Relaxed structures: In0.75Ga0.25As0.5625P0.4375/In0.5Al0.5As0.3125P0.6875 on InP(001)

Each layer is strained to the substrate's lattice, and an alloy is one quasirandom cell.

Bulk In0.5Al0.5As0.3125P0.6875, strained in its (001) plane (8 Al, 5 As, 8 In and 11 P atoms), relaxed in r2SCAN+rVV10:
32
Lattice="8.3226 0 0 0 8.3226 0 0 0 11.1111" pbc="T T T"
Al 0.026 4.198 0.721
Al 4.137 4.191 0.723
Al 4.177 8.293 0.704
In 8.317 8.283 0.72
P 6.234 4.278 1.934
P 2.09 4.169 2.039
P 6.124 8.205 2.047
As 2.203 8.318 2.164
In 6.2 2.108 3.342
Al 2.116 2.161 3.385
Al 2.155 6.161 3.412
Al 6.162 6.208 3.354
As 8.307 6.242 4.617
As 0.093 2.074 4.746
P 4.175 6.127 4.74
As 4.063 2.183 4.867
Al 4.184 4.238 6.208
In 8.309 4.201 6.241
In 4.131 8.241 6.235
In 0.035 8.273 6.269
P 6.127 4.176 7.566
As 2.201 4.285 7.672
P 6.236 8.32 7.676
P 2.091 8.208 7.79
In 2.117 2.081 9.129
In 6.199 2.124 9.086
In 6.206 6.209 9.1
Al 2.11 6.254 9.144
P 0.096 6.128 10.428
P 8.307 2.191 10.537
P 4.06 6.241 10.537
P 4.175 2.083 10.646

A superlattice of the two layers (14 Al, 24 As, 6 Ga, 28 In and 24 P atoms), relaxed in r2SCAN:
96
Lattice="8.3226 0 0 0 8.3226 0 0 0 34.3374" pbc="T T T"
In 4.158 8.276 0.638
In 0.009 0.001 0.741
In 0.031 4.159 0.742
Ga 4.141 4.205 0.675
P 6.204 0.001 2.133
As 6.118 4.168 2.114
As 2.218 4.085 2.226
As 2.131 0.081 2.289
In 6.136 2.04 3.646
In 6.166 6.289 3.643
Ga 2.204 2.091 3.719
In 2.146 6.228 3.738
As 0.083 2.078 4.994
As 8.289 6.258 5.14
P 4.094 2.066 5.226
As 4.186 6.259 5.353
Ga 4.148 0.078 6.642
Ga 4.189 4.085 6.588
In 8.274 4.123 6.601
In 0.011 0.05 6.652
P 2.198 0.038 8.02
P 6.122 0.044 8.002
As 2.175 4.136 8
P 6.123 4.118 7.982
In 6.161 6.232 9.439
In 6.179 2.092 9.528
In 2.145 6.284 9.489
In 2.134 2.052 9.576
P 8.305 2.055 10.936
As 8.31 6.267 10.964
P 4.174 2.146 11.1
As 4.159 6.165 11.142
In 0.027 4.094 12.446
In 8.289 0.069 12.524
Ga 4.152 4.08 12.472
In 4.197 0.06 12.575
As 6.148 4.126 13.878
P 6.255 0.026 14.05
As 2.191 4.023 13.967
As 2.073 0.131 14.104
In 2.117 6.2 15.434
In 6.205 6.224 15.436
In 6.186 2.093 15.524
Ga 2.157 2.115 15.564
As 0.091 2.195 16.942
As 0.006 6.113 16.948
P 4.084 2.087 17.02
As 4.153 6.235 17.054
Al 4.168 0.042 18.323
Al 4.142 4.118 18.347
Al 0.024 4.165 18.406
In 0.008 8.306 18.372
P 6.222 4.223 19.594
P 2.106 4.156 19.693
P 6.115 8.24 19.68
As 2.218 8.321 19.816
In 6.201 2.093 21.044
Al 6.15 6.208 20.969
Al 2.121 2.155 21.051
Al 2.169 6.158 21.057
As 8.303 6.24 22.245
As 0.105 2.071 22.42
P 4.183 6.124 22.391
As 4.056 2.181 22.547
Al 4.187 4.241 23.873
In 8.312 4.212 23.895
In 4.132 8.233 23.9
In 0.039 8.26 23.925
P 6.131 4.178 25.231
As 2.202 4.291 25.338
P 6.24 8.319 25.338
P 2.091 8.206 25.454
In 2.118 2.081 26.799
In 6.201 2.124 26.754
In 6.207 6.212 26.766
Al 2.111 6.257 26.812
P 0.097 6.133 28.09
P 8.306 2.19 28.214
P 4.061 6.245 28.205
P 4.178 2.083 28.324
Al 0.027 4.209 29.497
Al 4.136 4.201 29.509
Al 4.181 8.287 29.499
In 8.314 8.277 29.511
P 6.239 4.302 30.71
P 2.084 4.181 30.822
P 6.126 8.188 30.853
As 2.203 8.313 30.953
In 6.208 2.127 32.089
Al 2.107 2.167 32.154
Al 2.145 6.163 32.217
Al 6.166 6.193 32.187
As 0.082 2.086 33.507
As -0.001 6.235 33.479
As 4.075 2.2 33.598
P 4.152 6.116 33.553
